Relaxed surfaces of Ba7SrTi8O24 (I4mm)

Miller indices refer to the conventional cell with roughly a = 8.0 Å, c = 16.8 Å. A slab's termination, or an adsorbate's site, needn't be the most stable one. Unless it was free, the lattice is the bulk crystal's, which may come from another functional.

A (100) slab (21 Ba, 72 O, 3 Sr and 24 Ti atoms), relaxed in r2SCAN:
120
Lattice="7.8868 0 0 0 16.4305 0 0 0 27.7027" pbc="T T F"
O 0 9.859 7.687
O 3.943 9.858 7.686
Ti 1.974 10.356 7.945
Ti 5.912 10.356 7.945
O 1.978 12.064 7.905
O 5.909 12.064 7.905
O 0 14.093 7.95
O 1.963 16.037 7.892
O 5.924 16.037 7.892
O 3.943 14.1 7.956
Ti 1.971 14.328 8.066
Ti 5.916 14.328 8.066
Ba 3.943 0.225 9.55
Ba 0 0.194 9.562
O 1.972 10.023 9.72
O 5.915 10.023 9.72
O 2.025 2.189 9.929
O 5.862 2.189 9.929
Ba 0 4.104 9.86
O 2.036 5.98 9.918
O 5.851 5.98 9.918
Ba 3.943 8.037 9.87
Ba 0 8.061 9.876
Ba 0 12.289 9.948
O 1.964 14.2 9.946
O 5.923 14.2 9.946
Ba 3.943 12.293 9.953
Sr 3.943 4.11 10.134
O 0 2.023 11.794
Ti 1.973 2.165 11.782
Ti 5.914 2.165 11.782
O 0 6.033 11.799
Ti 1.974 6.129 11.801
Ti 5.913 6.129 11.801
O 1.976 8.051 11.785
O 5.911 8.051 11.785
O 0 10.021 11.788
O 3.943 10.072 11.812
O 1.967 16.327 11.79
O 5.92 16.327 11.79
O 3.943 2.03 11.852
O 1.981 4.034 11.881
O 5.906 4.034 11.881
O 3.943 6.024 11.869
Ti 1.958 10.186 11.947
Ti 5.928 10.186 11.947
O 1.926 12.003 11.906
O 5.961 12.003 11.906
O 0 14.267 11.914
O 3.943 14.281 11.894
Ti 1.969 14.547 11.876
Ti 5.918 14.547 11.876
Ba 0 0.129 13.851
Ba 3.943 0.127 13.851
O 1.956 1.973 13.851
O 5.931 1.973 13.851
Ba 0 4.077 13.851
Ba 3.943 4.074 13.851
O 1.951 6.096 13.851
O 5.936 6.096 13.851
Ba 0 8.022 13.851
Ba 3.943 8.027 13.851
O 1.958 10.056 13.851
O 5.929 10.056 13.851
Ba 3.943 12.341 13.851
Sr 0 12.493 13.851
O 1.951 14.308 13.851
O 5.935 14.308 13.851
O 1.981 4.034 15.821
O 5.906 4.034 15.821
O 3.943 6.024 15.834
Ti 1.958 10.186 15.755
Ti 5.928 10.186 15.755
O 1.926 12.003 15.797
O 5.961 12.003 15.797
O 0 14.267 15.789
O 3.943 14.281 15.809
Ti 1.969 14.547 15.827
Ti 5.918 14.547 15.827
O 0 2.023 15.909
O 3.943 2.03 15.851
Ti 1.973 2.165 15.921
Ti 5.914 2.165 15.921
O 0 6.033 15.904
Ti 1.974 6.129 15.902
Ti 5.913 6.129 15.902
O 1.976 8.051 15.918
O 5.911 8.051 15.918
O 0 10.021 15.915
O 3.943 10.072 15.891
O 1.967 16.327 15.912
O 5.92 16.327 15.912
Sr 3.943 4.11 17.569
Ba 3.943 12.293 17.749
O 2.025 2.189 17.773
O 5.862 2.189 17.773
Ba 0 4.104 17.843
O 2.036 5.98 17.784
O 5.851 5.98 17.784
Ba 3.943 8.037 17.833
Ba 0 8.061 17.827
Ba 0 12.289 17.755
O 1.964 14.2 17.757
O 5.923 14.2 17.757
O 1.972 10.023 17.982
O 5.915 10.023 17.982
Ba 0 0.194 18.14
Ba 3.943 0.225 18.153
Ti 1.971 14.328 19.637
Ti 5.916 14.328 19.637
O 3.943 14.1 19.747
Ti 1.974 10.356 19.758
Ti 5.912 10.356 19.758
O 1.978 12.064 19.798
O 5.909 12.064 19.798
O 0 14.093 19.753
O 1.963 16.037 19.81
O 5.924 16.037 19.81
O 0 9.859 20.016
O 3.943 9.858 20.017

A (211) slab (21 Ba, 72 O, 3 Sr and 24 Ti atoms), relaxed in r2SCAN with the first 52 atoms held:
120
Lattice="9.9293 0 0 0.5327 14.9234 0 0 0 28.2947" pbc="T T F"
Ba 3.359 2.115 11.809
Ba 8.596 9.58 11.811
O 2.601 6.861 12.237
O 7.602 6.858 12.226
Ti 5.407 10.707 12.241
O 2.923 14.337 12.229
O 7.852 14.309 12.194
Ti 0.164 3.253 12.268
O 6.893 11.654 12.591
O 1.634 4.212 12.654
Ba 6.754 4.253 12.67
Ba 2.069 11.723 12.674
O 5.757 1.533 13.083
O 0.818 1.561 13.095
Ti 3.544 5.369 13.12
O 1.055 8.974 13.088
O 6.055 9.019 13.082
Ti 8.781 12.827 13.108
O 5.038 6.306 13.498
O 10.273 13.765 13.489
Ba 5.463 13.86 13.535
Sr 0.305 6.444 13.553
O 4.185 3.681 13.949
O 9.159 3.695 13.94
O 9.422 11.139 13.936
O 4.483 11.167 13.947
Ti 1.742 0.047 14.005
Ti 6.985 7.5 13.979
O 8.488 8.413 14.347
O 3.229 0.972 14.41
Ba 8.333 1.079 14.398
Ba 3.65 8.55 14.402
O 2.601 5.832 14.791
O 7.602 5.822 14.797
Ti 0.423 9.633 14.838
O 2.894 13.291 14.817
O 7.85 13.287 14.801
Ti 5.116 2.175 14.851
O 6.608 3.116 15.226
O 1.914 10.575 15.218
Ba 1.798 3.216 15.259
Ba 7.024 10.675 15.258
O 1.055 7.945 15.642
O 0.805 0.494 15.674
O 5.734 0.497 15.685
Ti 8.539 4.343 15.69
O 6.055 7.973 15.678
Ti 3.829 11.813 15.716
O 10.026 5.29 16.039
Ba 5.201 5.359 16.122
Ba 0.49 12.812 16.119
O 5.299 12.772 16.103
O 0.731 2.316 7.809
O 4.366 5.604 8.801
Ti 1.89 1.977 9.022
Ba 8.382 2.852 9.073
O 3.364 3.084 9.224
O 2.27 0.125 9.484
O 7.524 0.409 9.721
Ti 4.9 4.26 9.729
Ba 1.852 5.695 9.747
O 6.823 5.154 9.846
O 9.268 7.154 9.827
O 2.691 7.964 9.77
Ba 5.105 7.837 10.343
Sr 7.089 12.73 10.348
O 5.946 2.612 10.395
O 0.872 2.481 10.502
Ti 8.218 6.079 10.643
O 6.161 10.234 10.613
O 1.074 10.08 10.746
Ti 3.901 14.029 10.672
Ba 10.316 14.743 10.931
O 5.43 14.884 10.862
O 4.437 12.363 11.079
Ti 6.734 1.079 11.208
O 9.303 4.719 11.256
Ti 2.133 8.811 11.264
O 4.229 4.681 11.387
O 9.261 12.299 11.399
O 8.297 2.08 11.754
O 3.664 9.638 11.862
O 9.223 2.734 16.505
Ti 1.919 6.529 16.512
O 4.207 2.561 16.645
O 4.463 10.129 16.57
O 9.408 10.076 16.557
Ti 7.152 13.94 16.651
Sr 3.89 14.813 16.809
Ba 8.487 7.58 16.902
O 8.251 0.027 17.018
O 3.418 7.338 17.019
Ti 9.699 1.235 17.438
O 3.026 12.323 17.361
O 7.649 4.753 17.535
O 7.724 12.229 17.474
Ti 5.339 8.761 17.597
O 2.583 4.71 17.763
O 1.648 1.829 17.882
O 6.848 9.712 17.965
Ba 2.068 9.894 18.009
Ti 3.133 2.936 18.091
O 6.098 14.375 18.106
O 0.926 6.877 18.233
Ti 8.773 10.732 18.172
O 6.003 6.979 18.303
Ba 6.418 1.96 18.455
O 10.119 11.67 18.654
Ba 5.358 11.915 18.692
Ba 10.053 4.176 18.839
O 9.063 1.802 18.973
Ti 7.022 5.677 19.06
O 4.328 9.065 19.053
O 9.35 9.11 19.193
O 4.045 2.537 19.466
Ba 3.622 6.572 19.69
Ti 10.023 7.51 19.77
O 5.918 4.705 19.906
O 8.647 6.191 19.897
O 1.436 7.461 20.85

A (110) slab (14 Ba, 48 O, 2 Sr and 16 Ti atoms), relaxed in r2SCAN with the first 32 atoms held:
80
Lattice="9.9293 0 0 -3.6649 9.2282 0 0 0 26.967" pbc="T T F"
O 6.361 2.422 12.036
Ba 4.931 0.023 12.088
O 9.74 0.128 12.081
Ti 8.248 1.141 12.078
Ba 1.536 2.327 12.088
Ti 4.874 3.431 12.066
Ba 8.063 4.637 12.088
O 2.943 4.742 12.095
Ti 1.451 5.755 12.098
Ba 4.668 6.942 12.088
O -0.436 7.037 12.139
Ti -1.923 8.046 12.109
O 2.362 0.072 13.49
O 7.318 0.082 13.477
O 3.95 2.367 13.477
O 8.89 2.397 13.477
O 0.522 4.722 13.499
O 5.522 4.683 13.477
O 2.069 7 13.499
O 7.069 7.007 13.49
Ba 9.886 0.029 14.876
O 4.766 0.073 14.876
Ti 3.296 1.107 14.876
Ba 6.492 2.334 14.876
O 1.381 2.441 14.876
Ti -0.109 3.457 14.876
Ba 3.117 4.624 14.876
O 7.956 4.772 14.876
Ti 6.453 5.756 14.876
Sr -0.228 6.895 14.876
O 4.506 7.044 14.876
Ti 3.011 8.054 14.876
O 2.36 0.042 8.029
O 6.146 6.447 8.013
O 3.998 2.517 8.118
O 8.626 2.162 8.232
O 3.43 7.458 8.197
Ba 6.126 9.051 8.511
Ti 3.061 1.319 9.041
Ba 3.058 4.694 9.126
O 4.903 0.145 9.231
Sr 6.217 2.329 9.193
O 1.364 2.463 9.226
O -1.724 4.679 9.165
Ba -0.374 7.169 9.201
Ti -0.393 3.184 9.318
Ti 6.665 5.66 9.422
Ti 2.715 8.312 9.492
O 5.45 4.658 10.44
O 7.491 0.173 10.509
O 0.616 4.855 10.619
O 7.08 6.996 10.622
O 2.161 7.038 10.686
O 3.958 2.446 10.779
O -1.272 9.223 10.777
O 8.905 2.475 10.854
O 4 2.316 16.204
O 0.406 4.731 16.189
O 5.58 4.672 16.182
O 2.026 7.106 16.182
O 7.392 0.034 16.395
O 2.332 0.117 16.365
O 8.963 2.347 16.408
O 7.025 7.026 16.35
Ti 8.411 1.026 17.533
Ti -2.076 8.15 17.461
O 2.963 4.716 17.618
Ti 4.506 3.657 17.839
Ba 4.982 0.11 17.935
Ba 7.996 4.55 17.931
Ti 1.316 5.836 17.903
Ba 1.539 2.515 17.986
Ba 4.492 6.849 17.978
O -0.674 7.194 17.993
O -3.631 9.198 18.106
O 7.285 1.783 18.575
O 3.931 2.318 18.847
O 5.56 4.695 18.824
O 0.474 4.65 18.904
O 2.116 7.062 18.894

A (100) slab (35 Ba, 120 O, 5 Sr and 40 Ti atoms), relaxed in r2SCAN with the first 64 atoms held:
200
Lattice="7.8868 0 0 0 16.4305 0 0 0 35.5895" pbc="T T F"
O 0 1.939 15.83
O 3.943 1.914 15.835
Ti 1.987 2.106 15.838
Ti 5.9 2.106 15.838
O 0 6.009 15.83
O 3.943 5.995 15.848
Ti 1.979 6.183 15.83
Ti 5.908 6.183 15.83
O 1.977 7.987 15.828
O 5.91 7.987 15.828
O 0 10.129 15.811
O 3.943 10.154 15.816
Ti 1.956 10.321 15.808
Ti 5.93 10.321 15.808
O 1.935 12.117 15.787
O 5.951 12.117 15.787
O 0 14.211 15.798
O 3.943 14.224 15.816
Ti 1.964 14.398 15.816
Ti 5.922 14.398 15.816
O 1.967 16.202 15.818
O 5.92 16.202 15.818
O 2.008 3.902 15.859
O 5.879 3.902 15.859
O 1.983 1.914 17.795
O 5.903 1.914 17.795
Ba 0 4.067 17.795
Sr 3.943 4.154 17.795
O 1.996 5.995 17.795
O 5.89 5.995 17.795
Ba 0 8.179 17.795
Ba 3.943 8.197 17.795
O 1.964 10.154 17.795
O 5.922 10.154 17.795
Ba 0 12.282 17.795
Ba 3.943 12.275 17.795
O 1.964 14.224 17.795
O 5.922 14.224 17.795
Ba 0 16.394 17.795
Ba 3.943 16.378 17.795
O 2.008 3.902 19.73
O 5.879 3.902 19.73
O 3.943 5.995 19.742
O 0 1.939 19.759
O 3.943 1.914 19.755
Ti 1.987 2.106 19.751
Ti 5.9 2.106 19.751
O 0 6.009 19.759
Ti 1.979 6.183 19.759
Ti 5.908 6.183 19.759
O 1.977 7.987 19.762
O 5.91 7.987 19.762
O 0 10.129 19.778
O 3.943 10.154 19.774
Ti 1.956 10.321 19.782
Ti 5.93 10.321 19.782
O 1.935 12.117 19.803
O 5.951 12.117 19.803
O 0 14.211 19.791
O 3.943 14.224 19.774
Ti 1.964 14.398 19.774
Ti 5.922 14.398 19.774
O 1.967 16.202 19.771
O 5.92 16.202 19.771
O 0 9.814 7.632
O 3.943 9.814 7.63
Ti 1.974 10.314 7.887
Ti 5.912 10.314 7.887
O 1.978 12.025 7.855
O 5.909 12.025 7.855
O 0 14.067 7.895
O 3.943 14.073 7.901
O 1.964 16.013 7.862
O 5.923 16.013 7.862
Ti 1.971 14.3 8.016
Ti 5.915 14.3 8.016
Ba 0 0.131 9.544
Ba 3.943 0.162 9.529
O 1.971 9.974 9.658
O 5.916 9.974 9.658
O 2.025 2.158 9.924
O 5.862 2.158 9.924
Ba 0 4.072 9.868
O 2.035 5.942 9.923
O 5.852 5.942 9.923
Ba 3.943 8.036 9.854
Ba 0 8.056 9.86
Ba 0 12.247 9.881
Ba 3.943 12.252 9.89
O 1.965 14.174 9.892
O 5.922 14.174 9.892
Sr 3.943 4.079 10.144
O 0 1.983 11.8
O 3.943 1.987 11.849
Ti 1.976 2.121 11.759
Ti 5.911 2.121 11.759
O 0 6.005 11.81
Ti 1.976 6.109 11.786
Ti 5.911 6.109 11.786
O 1.974 8.018 11.787
O 5.912 8.018 11.787
O 0 10.013 11.752
O 3.943 10.053 11.773
O 1.931 12.001 11.83
O 5.956 12.001 11.83
O 3.943 14.245 11.842
Ti 1.967 14.488 11.835
Ti 5.92 14.488 11.835
O 1.965 16.281 11.769
O 5.922 16.281 11.769
O 1.981 3.989 11.885
O 5.906 3.989 11.885
O 3.943 5.998 11.872
Ti 1.958 10.188 11.944
Ti 5.929 10.188 11.944
O 0 14.225 11.855
Ba 0 0.042 13.819
Ba 3.943 0.029 13.814
Ba 0 8.059 13.839
Ba 3.943 8.069 13.835
O 1.956 10.109 13.809
O 5.931 10.109 13.809
Ba 3.943 12.312 13.788
Sr 0 12.432 13.785
O 1.943 14.221 13.798
O 5.943 14.221 13.798
O 1.971 1.923 13.873
O 5.916 1.923 13.873
Ba 0 4.044 13.861
Ba 3.943 4.046 13.879
O 1.968 6.042 13.87
O 5.919 6.042 13.87
O 1.971 1.923 21.716
O 5.916 1.923 21.716
Ba 0 4.044 21.729
Ba 3.943 4.046 21.71
O 1.968 6.042 21.72
O 5.919 6.042 21.72
Ba 0 0.042 21.77
Ba 3.943 0.029 21.775
Ba 0 8.059 21.75
Ba 3.943 8.069 21.754
O 1.956 10.109 21.781
O 5.931 10.109 21.781
Ba 3.943 12.312 21.801
Sr 0 12.432 21.805
O 1.943 14.221 21.791
O 5.943 14.221 21.791
Ti 1.958 10.188 23.646
Ti 5.929 10.188 23.646
O 3.943 1.987 23.74
O 1.981 3.989 23.704
O 5.906 3.989 23.704
O 3.943 5.998 23.717
O 0 14.225 23.735
O 3.943 14.245 23.748
O 0 1.983 23.79
Ti 1.976 2.121 23.83
Ti 5.911 2.121 23.83
O 0 6.005 23.779
Ti 1.976 6.109 23.803
Ti 5.911 6.109 23.803
O 1.974 8.018 23.803
O 5.912 8.018 23.803
O 0 10.013 23.838
O 3.943 10.053 23.817
O 1.931 12.001 23.76
O 5.956 12.001 23.76
Ti 1.967 14.488 23.754
Ti 5.92 14.488 23.754
O 1.965 16.281 23.821
O 5.922 16.281 23.821
Sr 3.943 4.079 25.445
O 2.025 2.158 25.665
O 5.862 2.158 25.665
Ba 0 4.072 25.721
O 2.035 5.942 25.666
O 5.852 5.942 25.666
Ba 3.943 8.036 25.736
Ba 0 8.056 25.73
Ba 0 12.247 25.708
Ba 3.943 12.252 25.7
O 1.965 14.174 25.697
O 5.922 14.174 25.697
O 1.971 9.974 25.931
O 5.916 9.974 25.931
Ba 0 0.131 26.046
Ba 3.943 0.162 26.06
Ti 1.971 14.3 27.573
Ti 5.915 14.3 27.573
Ti 1.974 10.314 27.702
Ti 5.912 10.314 27.702
O 1.978 12.025 27.735
O 5.909 12.025 27.735
O 0 14.067 27.694
O 3.943 14.073 27.688
O 1.964 16.013 27.728
O 5.923 16.013 27.728
O 0 9.814 27.958
O 3.943 9.814 27.959
